Relaxed structures from a DFT study of gaseous Ta(OH)4; name: tetrahydroxotantalum

They can include metastable forms and fragments. An ion may have rearranged or come apart. Learned potentials proposed many of the starting structures.

The neutral form of Ta(OH)4 (4 H, 4 O and 1 Ta atoms, doublet), relaxed in ωB97X-D3(BJ):
9
pbc="F F F"
Ta -0.003 0 0.003
O 0.615 -0.459 -1.752
H 1.225 -1.115 -2.085
O 1.588 0.824 0.682
H 2.034 1.649 0.497
O -1.766 0.471 -0.583
H -2.391 1.146 -0.324
O -0.451 -0.84 1.666
H -0.852 -1.676 1.895

The cation of Ta(OH)4 (4 H, 4 O and 1 Ta atoms, charge +1, singlet), relaxed in ωB97X-D3(BJ):
9
pbc="F F F"
Ta 0 -0.001 0.001
O 0.602 -0.948 -1.444
H 0.924 -1.431 -2.207
O 1.301 1.158 0.557
H 1.976 1.773 0.851
O -1.495 0.941 -0.47
H -2.282 1.432 -0.713
O -0.407 -1.158 1.357
H -0.62 -1.766 2.068

The anion of Ta(OH)4 (4 H, 4 O and 1 Ta atoms, charge -1, singlet), relaxed in ωB97X-D3(BJ):
9
pbc="F F F"
Ta 0.002 -0.002 0.002
O 0.376 -0.356 -1.912
H 1.285 -0.248 -2.2
O 1.916 0.413 0.305
H 2.17 0.664 1.195
O -1.914 -0.415 -0.298
H -2.16 -0.654 -1.194
O -0.38 0.349 1.915
H -1.295 0.249 2.187
